Relaxed structures from a DFT study of the reaction CH3* + H* → CH4(g) (recombinative desorption) at two top atoms that surface each other across a trough (Si-CH3 and Ge-H) on otherwise H-covered Si(110)

They can include metastable forms, forms that only their symmetry keeps from distorting, and reference structures, such as a clean host or a free molecule. Many lattices were held, and may come from another functional. Learned potentials proposed many of the starting structures, and made any amorphous part.

A slab (1 C, 1 Ge, 26 H and 59 Si atoms), relaxed in r2SCAN+rVV10 with the first 24 atoms held:
87
Lattice="11.5311 0 0 0 10.8716 0 0 0 25" pbc="T T F"
H 0 0.499 6
H 3.844 0.499 6
H 7.687 0.499 6
H 1.922 3.578 6
H 5.766 3.578 6
H 9.609 3.578 6
H 0 5.934 6
H 3.844 5.934 6
H 7.687 5.934 6
H 1.922 9.014 6
H 5.766 9.014 6
H 9.609 9.014 6
Si 0 1.359 7.217
Si 3.844 1.359 7.217
Si 7.687 1.359 7.217
Si 1.922 2.718 7.217
Si 5.766 2.718 7.217
Si 9.609 2.718 7.217
Si 0 6.795 7.217
Si 3.844 6.795 7.217
Si 7.687 6.795 7.217
Si 1.922 8.154 7.217
Si 5.766 8.154 7.217
Si 9.609 8.154 7.217
Si 3.844 -0.001 9.127
Si 1.922 4.079 9.126
Si 5.764 4.076 9.134
Si 9.607 4.08 9.125
Si 0 5.433 9.126
Si 3.844 5.434 9.128
Si 7.685 5.434 9.128
Si 1.922 9.513 9.128
Si 5.765 9.512 9.129
Si 9.608 9.513 9.126
Si -0.001 10.869 9.126
Si 7.686 10.87 9.127
Si 3.845 1.361 11.042
Si 7.685 1.363 11.039
Si 11.527 1.369 11.035
Si 1.921 2.718 11.041
Si 9.605 2.724 11.042
Si 3.843 6.788 11.05
Si 7.684 6.791 11.047
Si 11.529 6.791 11.042
Si 1.919 8.146 11.042
Si 5.763 8.147 11.045
Si 9.608 8.147 11.038
Si 5.765 2.721 11.06
Si 11.526 0.013 12.949
Si 1.91 9.522 12.946
Si 9.613 9.519 12.944
Si 7.687 10.866 12.945
Si 1.917 4.072 12.962
Si 5.764 4.063 13
Si 9.605 4.079 12.964
Si 3.842 5.42 12.963
Si 7.681 5.434 12.97
Si 11.529 5.435 12.964
Si 5.766 9.509 12.958
Si 3.841 10.863 12.951
Si 3.849 1.353 14.854
Si 7.676 1.353 14.851
Si 11.526 1.368 14.867
Si 1.925 2.696 14.865
Si 5.763 2.705 14.931
Si 9.597 2.7 14.864
Ge 3.822 6.827 14.894
Si 7.704 6.824 14.865
Si 11.521 6.813 14.867
Si 1.879 8.188 14.868
Si 5.789 8.168 14.885
Si 9.615 8.167 14.856
H 3.83 0.482 16.071
H 7.698 0.482 16.068
H 11.523 0.487 16.075
H 1.932 3.568 16.081
H 9.59 3.569 16.081
H 7.746 5.972 16.091
H 11.523 5.952 16.089
H 5.799 9.049 16.091
H 9.616 9.038 16.07
H 1.868 9.063 16.079
H 3.775 5.948 16.156
H 5.778 4.754 16.394
C 5.767 3.677 16.562
H 4.877 3.438 17.15
H 6.65 3.421 17.153

A slab (1 C, 1 Ge, 26 H and 59 Si atoms), relaxed in r2SCAN+rVV10 with the first 24 atoms held:
87
Lattice="11.5311 0 0 0 10.8716 0 0 0 25" pbc="T T F"
H 0 0.499 6
H 3.844 0.499 6
H 7.687 0.499 6
H 1.922 3.578 6
H 5.766 3.578 6
H 9.609 3.578 6
H 0 5.934 6
H 3.844 5.934 6
H 7.687 5.934 6
H 1.922 9.014 6
H 5.766 9.014 6
H 9.609 9.014 6
Si 0 1.359 7.217
Si 3.844 1.359 7.217
Si 7.687 1.359 7.217
Si 1.922 2.718 7.217
Si 5.766 2.718 7.217
Si 9.609 2.718 7.217
Si 0 6.795 7.217
Si 3.844 6.795 7.217
Si 7.687 6.795 7.217
Si 1.922 8.154 7.217
Si 5.766 8.154 7.217
Si 9.609 8.154 7.217
Si 3.845 0 9.127
Si 7.686 -0.001 9.126
Si 1.924 4.079 9.126
Si 5.765 4.076 9.136
Si 9.608 4.08 9.125
Si 0.001 5.432 9.125
Si 3.845 5.434 9.128
Si 7.686 5.434 9.128
Si 1.923 9.513 9.128
Si 5.765 9.512 9.129
Si 9.609 9.513 9.126
Si 0 10.87 9.127
Si 3.846 1.362 11.042
Si 7.687 1.365 11.038
Si 11.529 1.37 11.036
Si 1.923 2.719 11.041
Si 9.607 2.725 11.042
Si 0.001 6.788 11.042
Si 7.687 6.789 11.048
Si 1.92 8.145 11.041
Si 5.766 8.146 11.043
Si 9.612 8.146 11.038
Si 5.767 2.723 11.065
Si 3.845 6.788 11.05
Si -0.001 0.014 12.95
Si 1.911 9.519 12.945
Si 9.619 9.519 12.942
Si 3.841 10.859 12.945
Si 7.693 10.865 12.94
Si 1.923 4.072 12.964
Si 5.767 4.064 13.009
Si 9.609 4.078 12.967
Si 0.002 5.434 12.965
Si 3.847 5.422 12.967
Si 7.685 5.435 12.974
Si 5.77 9.513 12.951
Si 7.686 1.344 14.849
Si 3.849 1.341 14.851
Si 0.001 1.368 14.87
Si 1.932 2.694 14.866
Si 5.766 2.685 14.928
Si 9.602 2.698 14.867
Ge 3.833 6.836 14.893
Si 7.708 6.834 14.863
Si 11.527 6.812 14.867
Si 1.884 8.188 14.869
Si 5.796 8.18 14.88
Si 9.623 8.169 14.855
H 3.826 0.467 16.067
H 7.708 0.467 16.061
H 11.53 0.487 16.078
H 1.942 3.566 16.081
H 9.589 3.568 16.084
H 7.747 5.995 16.098
H 11.529 5.951 16.089
H 9.626 9.041 16.069
H 1.868 9.066 16.078
H 5.807 9.064 16.084
H 3.799 5.966 16.162
C 5.749 3.594 16.582
H 4.801 4.116 16.733
H 6.558 4.323 16.661
H 5.866 2.859 17.385

A slab (1 C, 1 Ge, 26 H and 59 Si atoms), relaxed in r2SCAN+rVV10 with the first 24 atoms held:
87
Lattice="11.5311 0 0 0 10.8716 0 0 0 25" pbc="T T F"
H 0 0.499 6
H 3.844 0.499 6
H 7.687 0.499 6
H 1.922 3.578 6
H 5.766 3.578 6
H 9.609 3.578 6
H 0 5.934 6
H 3.844 5.934 6
H 7.687 5.934 6
H 1.922 9.014 6
H 5.766 9.014 6
H 9.609 9.014 6
Si 0 1.359 7.217
Si 3.844 1.359 7.217
Si 7.687 1.359 7.217
Si 1.922 2.718 7.217
Si 5.766 2.718 7.217
Si 9.609 2.718 7.217
Si 0 6.795 7.217
Si 3.844 6.795 7.217
Si 7.687 6.795 7.217
Si 1.922 8.154 7.217
Si 5.766 8.154 7.217
Si 9.609 8.154 7.217
Si 3.843 -0.001 9.132
Si 7.687 -0.001 9.13
Si 1.923 4.077 9.127
Si 5.765 4.079 9.122
Si 9.608 4.08 9.127
Si 0 5.433 9.127
Si 3.844 5.434 9.124
Si 7.686 5.436 9.128
Si 1.921 9.513 9.131
Si 5.765 9.513 9.132
Si 9.609 9.514 9.127
Si -0.001 10.87 9.127
Si 7.688 1.363 11.046
Si 11.527 1.36 11.041
Si 1.92 2.713 11.041
Si 5.766 2.717 11.036
Si 9.608 2.721 11.043
Si 3.842 6.795 11.041
Si 7.687 6.798 11.045
Si 11.528 6.793 11.044
Si 1.919 8.149 11.048
Si 9.609 8.153 11.042
Si 3.844 1.358 11.053
Si 5.764 8.155 11.055
Si 7.691 0.009 12.967
Si 11.526 0.003 12.959
Si 1.916 4.069 12.959
Si 5.767 4.084 12.951
Si 9.607 4.079 12.962
Si 0 5.435 12.963
Si 3.84 5.418 12.951
Si 7.688 5.441 12.963
Si 1.915 9.512 12.963
Si 5.768 9.521 12.973
Si 9.608 9.513 12.96
Si 3.84 10.869 12.975
Si 5.758 2.696 14.815
Si 3.841 1.381 14.884
Si 7.682 1.384 14.883
Si 11.527 1.367 14.871
Si 1.914 2.712 14.873
Si 9.61 2.715 14.873
Ge 3.844 6.813 14.875
Si 7.695 6.8 14.877
Si 11.52 6.8 14.875
Si 9.608 8.147 14.868
Si 1.889 8.158 14.89
Si 5.795 8.159 14.895
H 3.859 0.515 16.102
H 7.669 0.512 16.096
H 11.524 0.493 16.083
H 1.909 3.594 16.08
H 9.626 3.594 16.082
H 7.699 5.923 16.088
H 11.514 5.929 16.089
H 1.886 9.039 16.096
H 5.796 9.034 16.105
H 9.611 9.02 16.082
H 7.64 3.152 17.83
H 6.12 2.274 18.129
C 6.777 3.065 18.492
H 6.235 4.01 18.503
H 7.114 2.823 19.499
